Relaxed structures from a DFT study of BH2Cl adsorbed on Rh(111)

They can include metastable forms and reference structures, such as a clean host or a free molecule. Learned potentials proposed many of the starting structures, and made any amorphous part.

A slab (BClH2Rh64), relaxed in rev-vdW-DF2 with the first 32 atoms held:
68
Lattice="10.7803 0 0 -5.3901 9.336 0 0 0 22.5" pbc="T T F"
Rh 0 1.556 6
Rh 2.695 1.556 6
Rh 5.39 1.556 6
Rh 8.085 1.556 6
Rh -1.347 3.89 6
Rh 1.347 3.89 6
Rh 4.043 3.89 6
Rh 6.738 3.89 6
Rh -2.695 6.224 6
Rh 0 6.224 6
Rh 2.695 6.224 6
Rh 5.39 6.224 6
Rh -4.043 8.558 6
Rh -1.348 8.558 6
Rh 1.348 8.558 6
Rh 4.043 8.558 6
Rh 1.347 0.778 8.2
Rh 4.043 0.778 8.2
Rh 6.738 0.778 8.2
Rh 9.433 0.778 8.2
Rh 0 3.112 8.2
Rh 2.695 3.112 8.2
Rh 5.39 3.112 8.2
Rh 8.085 3.112 8.2
Rh -1.347 5.446 8.2
Rh 1.347 5.446 8.2
Rh 4.043 5.446 8.2
Rh 6.738 5.446 8.2
Rh -2.695 7.78 8.2
Rh 0 7.78 8.2
Rh 2.695 7.78 8.2
Rh 5.39 7.78 8.2
Rh 2.696 -0.001 10.364
Rh 10.774 0.001 10.366
Rh 1.344 2.339 10.366
Rh 4.039 2.335 10.365
Rh 6.733 2.333 10.364
Rh 9.426 2.338 10.363
Rh -2.697 4.673 10.364
Rh 0.003 4.674 10.363
Rh 2.683 4.671 10.358
Rh 5.383 4.672 10.361
Rh -1.347 7.011 10.371
Rh 1.34 7.006 10.376
Rh 4.034 7.011 10.358
Rh 6.735 7.004 10.365
Rh -0.007 9.331 10.371
Rh 2.691 9.33 10.363
Rh -0.01 1.562 12.528
Rh 2.674 1.568 12.527
Rh 8.089 1.566 12.526
Rh -1.354 3.882 12.526
Rh 1.34 3.873 12.53
Rh 4.034 3.894 12.529
Rh 6.729 3.895 12.526
Rh 5.382 6.229 12.529
Rh -4.064 8.57 12.527
Rh 4.053 8.572 12.53
Rh 5.379 1.596 12.559
Rh -2.735 6.214 12.559
Rh -0.015 6.191 12.63
Rh 2.738 6.199 12.587
Rh -1.401 8.589 12.597
Rh 1.369 8.587 12.631
H 5.41 0.058 13.552
H -1.388 6.957 13.552
B 1.401 6.97 13.959
Cl 1.432 6.95 15.7

A slab (BClH2Rh64), relaxed in rev-vdW-DF2 with the first 32 atoms held:
68
Lattice="10.7803 0 0 -5.3901 9.336 0 0 0 22.5" pbc="T T F"
Rh 0 1.556 6
Rh 2.695 1.556 6
Rh 5.39 1.556 6
Rh 8.085 1.556 6
Rh -1.347 3.89 6
Rh 1.347 3.89 6
Rh 4.043 3.89 6
Rh 6.738 3.89 6
Rh -2.695 6.224 6
Rh 0 6.224 6
Rh 2.695 6.224 6
Rh 5.39 6.224 6
Rh -4.043 8.558 6
Rh -1.348 8.558 6
Rh 1.348 8.558 6
Rh 4.043 8.558 6
Rh 1.347 0.778 8.2
Rh 4.043 0.778 8.2
Rh 6.738 0.778 8.2
Rh 9.433 0.778 8.2
Rh 0 3.112 8.2
Rh 2.695 3.112 8.2
Rh 5.39 3.112 8.2
Rh 8.085 3.112 8.2
Rh -1.347 5.446 8.2
Rh 1.347 5.446 8.2
Rh 4.043 5.446 8.2
Rh 6.738 5.446 8.2
Rh -2.695 7.78 8.2
Rh 0 7.78 8.2
Rh 2.695 7.78 8.2
Rh 5.39 7.78 8.2
Rh 0.006 4.675 10.344
Rh 2.692 0.004 10.361
Rh 5.392 0.011 10.374
Rh 10.77 0.006 10.364
Rh 1.34 2.338 10.365
Rh 4.05 2.336 10.372
Rh 6.738 2.339 10.386
Rh 9.419 2.339 10.378
Rh 2.694 4.67 10.364
Rh 5.378 4.672 10.352
Rh 8.078 4.66 10.381
Rh -1.352 7.001 10.367
Rh 1.345 7.005 10.365
Rh 4.038 7.004 10.367
Rh 6.734 6.998 10.364
Rh 2.687 9.332 10.353
Rh 0.014 1.546 12.539
Rh 2.671 1.552 12.529
Rh 1.331 3.891 12.525
Rh 4.007 3.915 12.549
Rh -0.01 6.22 12.524
Rh 2.689 6.23 12.53
Rh 5.388 6.237 12.528
Rh -2.705 6.254 12.536
Rh 1.346 8.534 12.544
Rh -4.052 8.562 12.525
Rh -1.367 8.551 12.529
Rh 4.045 8.563 12.53
Rh 5.332 1.538 12.591
Rh 8.117 1.552 12.638
Rh -1.335 3.903 12.597
Rh 6.739 3.928 12.647
H 6.731 0.736 13.546
H 5.332 3.161 13.556
B 8.121 3.142 14.008
Cl 8.135 3.146 15.746

A slab (BClH2Rh64), relaxed in rev-vdW-DF2 with the first 32 atoms held:
68
Lattice="10.7803 0 0 -5.3901 9.336 0 0 0 22.5" pbc="T T F"
Rh 0 1.556 6
Rh 2.695 1.556 6
Rh 5.39 1.556 6
Rh 8.085 1.556 6
Rh -1.347 3.89 6
Rh 1.347 3.89 6
Rh 4.043 3.89 6
Rh 6.738 3.89 6
Rh -2.695 6.224 6
Rh 0 6.224 6
Rh 2.695 6.224 6
Rh 5.39 6.224 6
Rh -4.043 8.558 6
Rh -1.348 8.558 6
Rh 1.348 8.558 6
Rh 4.043 8.558 6
Rh 1.347 0.778 8.2
Rh 4.043 0.778 8.2
Rh 6.738 0.778 8.2
Rh 9.433 0.778 8.2
Rh 0 3.112 8.2
Rh 2.695 3.112 8.2
Rh 5.39 3.112 8.2
Rh 8.085 3.112 8.2
Rh -1.347 5.446 8.2
Rh 1.347 5.446 8.2
Rh 4.043 5.446 8.2
Rh 6.738 5.446 8.2
Rh -2.695 7.78 8.2
Rh 0 7.78 8.2
Rh 2.695 7.78 8.2
Rh 5.39 7.78 8.2
Rh 10.778 0 10.365
Rh 1.346 2.338 10.367
Rh 4.037 2.33 10.373
Rh 6.729 2.334 10.363
Rh 9.427 2.341 10.365
Rh -2.691 4.669 10.363
Rh -0.011 4.675 10.364
Rh 2.688 4.671 10.361
Rh 5.386 4.669 10.364
Rh -4.042 7.011 10.362
Rh -1.351 7.007 10.38
Rh 1.337 7.009 10.368
Rh 4.035 7.004 10.363
Rh -2.7 9.333 10.365
Rh -0.001 9.329 10.368
Rh 2.685 9.335 10.367
Rh -0.012 1.562 12.527
Rh 8.078 1.561 12.526
Rh -1.355 3.872 12.53
Rh 1.339 3.886 12.528
Rh 4.035 3.907 12.53
Rh 6.727 3.896 12.528
Rh 5.383 6.226 12.529
Rh -4.087 8.57 12.531
Rh 4.044 8.569 12.524
Rh 2.657 1.577 12.561
Rh 5.409 1.573 12.555
Rh -2.747 6.205 12.589
Rh 0.003 6.201 12.635
Rh 2.719 6.212 12.564
Rh -1.369 8.582 12.603
Rh 1.368 8.591 12.562
H 4.023 0.828 13.566
H 1.394 6.974 13.551
B -1.4 6.999 13.959
Cl -1.453 6.99 15.7

A slab (BClH2Rh64), relaxed in rev-vdW-DF2 with the first 32 atoms held:
68
Lattice="10.7803 0 0 -5.3901 9.336 0 0 0 22.5" pbc="T T F"
Rh 0 1.556 6
Rh 2.695 1.556 6
Rh 5.39 1.556 6
Rh 8.085 1.556 6
Rh -1.347 3.89 6
Rh 1.347 3.89 6
Rh 4.043 3.89 6
Rh 6.738 3.89 6
Rh -2.695 6.224 6
Rh 0 6.224 6
Rh 2.695 6.224 6
Rh 5.39 6.224 6
Rh -4.043 8.558 6
Rh -1.348 8.558 6
Rh 1.348 8.558 6
Rh 4.043 8.558 6
Rh 1.347 0.778 8.2
Rh 4.043 0.778 8.2
Rh 6.738 0.778 8.2
Rh 9.433 0.778 8.2
Rh 0 3.112 8.2
Rh 2.695 3.112 8.2
Rh 5.39 3.112 8.2
Rh 8.085 3.112 8.2
Rh -1.347 5.446 8.2
Rh 1.347 5.446 8.2
Rh 4.043 5.446 8.2
Rh 6.738 5.446 8.2
Rh -2.695 7.78 8.2
Rh 0 7.78 8.2
Rh 2.695 7.78 8.2
Rh 5.39 7.78 8.2
Rh 2.688 0.004 10.36
Rh 5.388 0.005 10.362
Rh 8.083 0.019 10.388
Rh 10.771 0.013 10.373
Rh 1.332 2.336 10.373
Rh 4.04 2.335 10.363
Rh 6.742 2.336 10.372
Rh 9.429 2.336 10.359
Rh -0.018 4.66 10.388
Rh 2.683 4.67 10.359
Rh 5.397 4.664 10.357
Rh 8.086 4.663 10.373
Rh -1.353 7.002 10.363
Rh 1.337 7.008 10.365
Rh 4.035 7.011 10.359
Rh 6.735 7.004 10.363
Rh 2.707 1.56 12.525
Rh 5.367 1.558 12.528
Rh 1.372 3.912 12.523
Rh 4.033 3.898 12.523
Rh 6.689 3.918 12.523
Rh -2.708 6.243 12.528
Rh -0.002 6.24 12.53
Rh 2.691 6.227 12.526
Rh 5.378 6.228 12.523
Rh -4.04 8.546 12.525
Rh 4.036 8.526 12.523
Rh -1.353 8.561 12.528
Rh 1.332 8.551 12.53
Rh 0.055 1.525 12.624
Rh 8.045 1.536 12.618
Rh -1.35 3.935 12.618
B 9.379 2.365 14.025
H 8.136 1.784 14.298
H -1.518 3.733 14.298
Cl -0.212 1.682 15.24
